Relaxed crystal structures

TlCu2Se2 (I4/mmm), relaxed in r2SCAN:
{"group": "I4/mmm", "cell": {"a": 3.853, "c": 14.332}, "sites": [["Tl", "2a", 0, 0, 0], ["Cu", "4d", 0, 0.5, 0.25], ["Se", "4e", 0, 0, 0.3557]]}

CuTiSe2 (P3m1), relaxed in r2SCAN:
{"group": "P3m1", "cell": {"a": 3.781, "c": 6.35}, "sites": [["Ti", "1a", 0, 0, 0], ["Se", "1b", "1/3", "2/3", 0.2212], ["Se", "1c", "2/3", "1/3", 0.7501], ["Cu", "1b", "1/3", "2/3", 0.5914]]}

Cu3TiSe4 (P-43m), relaxed in r2SCAN:
{"group": "P-43m", "cell": {"a": 5.628}, "sites": [["Ti", "1a", 0, 0, 0], ["Cu", "3d", 0.5, 0, 0], ["Se", "4e", 0.2476, 0.2476, 0.2476]]}

Cu2ZnSbSe4 (I-42m), relaxed in r2SCAN:
{"group": "I-42m", "cell": {"a": 5.761, "c": 11.44}, "sites": [["Zn", "2a", 0, 0, 0], ["Sb", "2b", 0, 0, 0.5], ["Cu", "4d", 0, 0.5, 0.25], ["Se", "8i", 0.2318, 0.2318, 0.138]]}

Cu3ZrSe4 (P-43m), relaxed in PBEsol:
{"group": "P-43m", "cell": {"a": 5.613}, "sites": [["Zr", "1a", 0, 0, 0], ["Cu", "3d", 0.5, 0, 0], ["Se", "4e", 0.2606, 0.2606, 0.2606]]}

CuZnSe2 (I-42d), relaxed in r2SCAN:
{"group": "I-42d", "cell": {"a": 5.575, "c": 11.025}, "sites": [["Cu", "4a", 0, 0, 0], ["Zn", "4b", 0, 0, 0.5], ["Se", "8d", 0.2394, 0.25, 0.125]]}

CuPSe3 (R-3), relaxed in r2SCAN:
{"group": "R-3", "cell": {"a": 6.198, "c": 20.665}, "sites": [["Cu", "6c", 0, 0, 0.1667], ["P", "6c", 0, 0, 0.4463], ["Se", "18f", 0.333, 0.0102, 0.0878]]}

CuPSe3 (R-3), relaxed in PBEsol:
{"group": "R-3", "cell": {"a": 6.102, "c": 19.78}, "sites": [["Cu", "6c", 0, 0, 0.1669], ["P", "6c", 0, 0, 0.4437], ["Se", "18f", 0.3329, 0.0182, 0.0849]]}

CuPSe3 (P-31m), relaxed in PBEsol:
{"group": "P-31m", "cell": {"a": 6.102, "c": 6.6}, "sites": [["Cu", "2c", "1/3", "2/3", 0], ["P", "2e", 0, 0, 0.1685], ["Se", "6k", 0.3517, 0, 0.2453]]}

CuAsSe3 (P-31m), relaxed in r2SCAN:
{"group": "P-31m", "cell": {"a": 6.309, "c": 6.883}, "sites": [["Cu", "2c", "1/3", "2/3", 0], ["As", "2e", 0, 0, 0.1774], ["Se", "6k", 0.3634, 0, 0.239]]}

CuPSe3 (P-31m), relaxed in r2SCAN:
{"group": "P-31m", "cell": {"a": 6.219, "c": 6.397}, "sites": [["Cu", "2d", "1/3", "2/3", 0.5], ["P", "2e", 0, 0, 0.1853], ["Se", "6k", 0.3486, 0, 0.2553]]}

CuPSe3 (P-31m), relaxed in r2SCAN:
{"group": "P-31m", "cell": {"a": 6.199, "c": 6.904}, "sites": [["Cu", "2c", "1/3", "2/3", 0], ["P", "2e", 0, 0, 0.1606], ["Se", "6k", 0.3435, 0, 0.2361]]}

Cu2PSe4 (I-42m), relaxed in r2SCAN:
{"group": "I-42m", "cell": {"a": 5.673, "c": 9.79}, "sites": [["P", "2a", 0, 0, 0], ["Cu", "4d", 0, 0.5, 0.25], ["Se", "8i", 0.2382, 0.2382, 0.1197]]}

Cu2SbSe4 (I-42m), relaxed in PBEsol:
{"group": "I-42m", "cell": {"a": 5.443, "c": 10.911}, "sites": [["Sb", "2a", 0, 0, 0], ["Cu", "4d", 0, 0.5, 0.25], ["Se", "8i", 0.2811, 0.2811, 0.1275]]}

CuSe2 (Pnnm), relaxed in r2SCAN:
{"group": "Pnnm", "cell": {"a": 5.035, "b": 6.17, "c": 3.779}, "sites": [["Cu", "2a", 0, 0, 0], ["Se", "4g", 0.185, 0.3855, 0]]}
